Relaxed point defects in CuWO4 (P-1)

Each is one defect in a periodic cell, named by the atoms that it adds and removes. Nearby atoms may have rearranged, and its site needn't be the most stable one. Unless it was free, the lattice is the bulk crystal's, which may come from another functional.

One O vacancy (Cu16O63W16, net moment 0.2 μB), relaxed in r2SCAN:
95
Lattice="9.6723 0.1909 -4.9041 0.3057 5.5537 9.7109 18.1115 -5.7079 -0.0569" pbc="T T T"
W 23.227 -4.56 -3.673
Cu 16.448 -1.747 -3.743
O 24.403 -3.509 -2.872
O 19.683 -3.58 -2.827
O 10.504 -0.576 -2.785
O 15.23 -0.515 -2.833
O 17.547 -1.861 -2.153
O 22.007 -4.918 -2.143
O 12.835 -1.923 -2.105
O 8.628 0.801 -2.125
Cu 16.151 -3.667 -1.267
Cu 20.801 -3.673 -1.255
Cu 25.544 -3.651 -1.274
W 14.027 -0.877 -1.308
W 18.738 -0.856 -1.311
W 9.273 -0.888 -1.236
O 15.183 -2.1 -0.573
O 19.835 -2.113 -0.513
O 24.55 -2.065 -0.548
O 10.413 -2.102 -0.434
O 19.227 -5.228 -0.309
O 5.819 0.584 -0.268
O 10.553 0.603 -0.28
O 15.275 0.662 -0.343
O 13.119 -0.412 0.224
O 17.791 -0.402 0.18
O 3.631 -0.508 0.258
O 8.333 -0.445 0.253
O 17.179 -3.559 0.37
O 21.836 -3.469 0.413
O 12.393 -3.514 0.504
O 8.468 2.269 0.458
Cu 16.357 -1.94 1.034
Cu 25.567 -1.87 1.13
W 14.277 1.135 1.102
W 18.289 -4.781 1.183
Cu 20.756 -2.032 1.219
Cu 11.454 -1.935 1.234
W 4.891 1.017 1.228
W 9.618 1.067 1.218
O 15.116 -0.749 1.933
O 19.458 -3.718 2.007
O 19.673 -0.657 2.046
O 24.318 -0.589 2.033
O 15.496 2.021 2.038
O 10.824 2.078 2.031
O 10.278 -0.671 2.083
O 6.072 2.038 2.073
O 13.141 0.67 2.639
O 17.308 -2.044 2.736
O 21.99 -1.955 2.711
O 17.828 0.74 2.704
O 3.662 0.643 2.753
O 8.432 0.699 2.776
O 8.585 3.76 2.757
O 12.549 -1.941 2.877
W 14.005 -1.037 3.317
Cu 16.728 2.105 3.525
W 18.447 -0.992 3.587
W 23.184 -1.011 3.618
Cu 7.203 1.921 3.648
Cu 11.931 1.948 3.622
W 9.801 4.749 3.587
Cu 2.423 1.888 3.651
O 15.692 3.581 4.314
O 19.59 -2.212 4.358
O 6.209 3.482 4.414
O 10.934 3.532 4.362
O 24.413 0.53 4.504
O 10.404 0.404 4.637
O 19.732 0.503 4.563
O 14.476 0.223 4.67
O 17.461 -0.506 5.038
O 22.226 -0.527 5.069
O 8.859 5.202 5.083
O 17.684 2.208 5.244
O 8.258 2.114 5.3
O 3.536 2.198 5.265
O 12.895 2.11 5.353
W 18.795 0.967 6.048
Cu 7.321 3.738 6.042
Cu 11.961 3.708 6.044
W 9.395 0.889 6.079
Cu 2.524 3.711 6.069
W 14.018 1 6.282
O 15.347 1.991 6.842
O 19.428 -0.775 6.884
O 10.537 1.925 6.949
O 6.082 4.986 6.933
O 12.794 0.611 7.641
O 17.585 0.595 7.573
O 3.668 3.59 7.637
O 8.405 3.622 7.639
W 4.85 4.618 8.467
Cu 11.592 1.853 8.576
